Relaxed point defects in Ir2Si2O7 (C2/m)

Each is one defect in a periodic cell, named by the atoms that it adds and removes. Nearby atoms may have rearranged, and its site needn't be the most stable one. Unless it was free, the lattice is the bulk crystal's, which may come from another functional.

Si in place of one O atom (Ir16O55Si17, charge -3, atomic moments summing to 0.9 μB), loosely relaxed in r2SCAN:
88
Lattice="4.6636 0 9.0401 6.4776 8.4542 0.1973 -6.4776 8.4542 -0.1973" pbc="T T T"
Ir -0.05 5.874 0.018
Ir -0.045 11.064 0.002
Ir -0.025 14.157 0.007
Ir 3.3 9.993 0.13
Ir 3.204 6.929 0.189
O 1.302 1.364 0.904
O -1.929 5.666 0.901
O -2.553 8.438 0.867
O -1.893 11.251 0.888
O 1.254 15.502 0.884
O 1.307 7.125 1.128
O 4.624 11.345 1.121
O 0.456 4.306 1.181
O 4.597 5.544 1.176
O 1.625 9.906 1.197
O 0.572 12.589 1.179
O 3.988 8.451 1.263
Si -5.34 8.429 1.596
Si -2.16 4.28 1.744
O -0.499 9.137 1.768
Si -2.212 12.598 1.751
Si 0.974 8.553 1.882
O 2.705 4.06 2.1
O 2.786 12.753 2.31
Si -1.799 8.417 2.546
Si 1.225 4.147 2.633
O 6.148 8.47 2.638
Si 1.26 12.637 2.656
Si 4.578 8.45 2.783
O -0.813 7.195 3.037
O -1.489 4.254 3.232
Si -3.961 8.062 3.292
O 0.761 2.792 3.363
O 1.573 8.457 3.421
O 4.849 4.166 3.484
O 4.148 7.067 3.527
O 4.145 9.818 3.539
O 1.016 11.274 3.486
O 0.814 13.965 3.482
O 1.147 5.479 3.558
O -2.007 9.793 3.573
Ir 2.495 1.638 4.349
Ir -0.718 5.739 4.395
Ir 2.32 6.914 4.523
Ir 2.299 9.989 4.531
Ir -0.818 11.167 4.476
Ir 5.428 5.785 4.59
Ir 5.502 11.083 4.622
Ir 1.945 14.961 4.98
O 0.492 7.032 5.505
O 6.594 7.23 5.505
O 0.429 9.821 5.497
O 3.613 11.306 5.547
O 3.863 14.085 5.477
O 3.62 5.646 5.576
O 7.029 9.922 5.643
O 3.946 2.908 5.739
O 2.938 8.453 5.675
O 6.159 4.36 5.833
O 5.88 12.6 5.926
O -1.609 8.335 6.23
Si -0.005 8.419 6.21
Si 3.503 12.723 6.337
Si 3.386 4.247 6.394
O 1.802 4.124 6.489
O 8.637 8.081 6.5
Si 6.809 8.551 6.521
O 1.932 12.964 6.657
O 5.193 8.701 6.787
Si 3.688 8.508 7.138
Si 6.886 4.354 7.288
Si 6.814 12.582 7.277
Si 9.955 8.372 7.418
O 0.605 8.453 7.734
O 3.899 4.345 7.95
O 0.037 5.504 7.892
O 3.323 7.136 7.941
O 3.256 9.867 7.925
O 0.093 11.427 7.885
O 3.973 12.587 7.913
O 3.372 1.346 7.984
O 6.516 5.697 8.144
O 7.018 8.473 8.24
O 6.556 11.244 8.159
O 3.366 15.502 8.157
Ir 1.374 6.914 8.852
Ir 1.404 9.992 8.853
Ir 4.657 2.741 9

Si in place of one Ir atom (Ir15O56Si17, charge +1), loosely relaxed in r2SCAN:
88
Lattice="4.6636 0 9.0401 6.4776 8.4542 0.1973 -6.4776 8.4542 -0.1973" pbc="T T T"
Ir -3.239 6.921 -0.091
Si -0.016 2.7 0.007
Ir 0.001 5.738 0.003
Ir -0.026 11.148 0.01
Ir -0.004 14.293 0.005
Ir 3.289 10.049 0.117
O 1.085 1.473 0.904
O -1.633 2.844 0.938
O -1.86 5.584 0.932
O -1.91 11.338 0.933
O 1.354 7.074 1.016
O -2.644 8.511 1.039
O 1.413 9.821 1.019
O 1.358 15.636 1.005
O 0.463 4.068 1.128
O 4.621 5.654 1.145
O 3.867 8.473 1.249
O 0.499 12.716 1.187
Si 1.001 0.08 1.837
Si -2.131 4.202 1.752
Si 1.069 8.451 1.847
Si -2.194 12.724 1.753
O 2.784 12.538 2.12
O 2.716 4.332 2.15
O -0.449 8.477 2.242
O 6.008 8.415 2.539
Si 1.223 4.225 2.615
Si -1.991 8.488 2.562
Si 1.296 12.682 2.634
Si 4.46 8.45 2.792
O -4.667 8.545 3.08
O 1.802 8.442 3.331
O 0.956 2.854 3.445
O 0.883 5.599 3.435
O -2.304 7.104 3.385
O -2.283 9.868 3.384
O 4.88 4.24 3.491
O 0.961 11.321 3.471
O 4.882 12.691 3.501
O 1.014 14.067 3.461
O 4.158 7.06 3.591
O 4.184 9.855 3.577
Ir -0.952 5.794 4.436
Ir -0.906 11.138 4.415
Ir 2.334 1.611 4.517
Ir 2.316 6.874 4.524
Ir 2.338 10.017 4.521
Ir 2.312 15.407 4.523
Ir 5.566 5.795 4.616
Ir 5.566 11.142 4.633
O 0.458 7.074 5.449
O 0.485 9.856 5.464
O 3.713 2.839 5.606
O -0.259 4.25 5.572
O 3.737 5.59 5.621
O 3.718 11.305 5.59
O -0.282 12.697 5.567
O 3.603 14.057 5.595
O 6.913 7.122 5.659
O 2.911 8.435 5.686
O 6.946 9.875 5.655
O 9.356 8.538 5.936
Si 0.182 8.461 6.254
Si 3.424 4.208 6.436
Si 3.343 12.664 6.418
Si 6.634 8.506 6.488
O -1.35 8.484 6.571
O 1.922 4.268 6.884
O 5.115 8.549 6.892
O 1.843 12.456 6.871
Si 3.576 8.465 7.201
Si 6.774 4.186 7.299
Si 6.837 12.713 7.302
Si 10.11 8.547 7.406
O 0.826 8.461 7.777
O 4.171 4.067 7.932
O 0.043 5.645 7.909
O 4.091 12.722 7.889
O 3.309 7.076 8.022
O 7.36 8.51 7.977
O 3.201 9.836 8.02
O 3.303 15.635 8.033
O 3.521 1.487 8.143
O 6.26 2.839 8.127
O 6.541 5.57 8.122
O 6.522 11.337 8.126
Ir 1.345 10.041 8.93
Ir 7.911 6.924 9.136
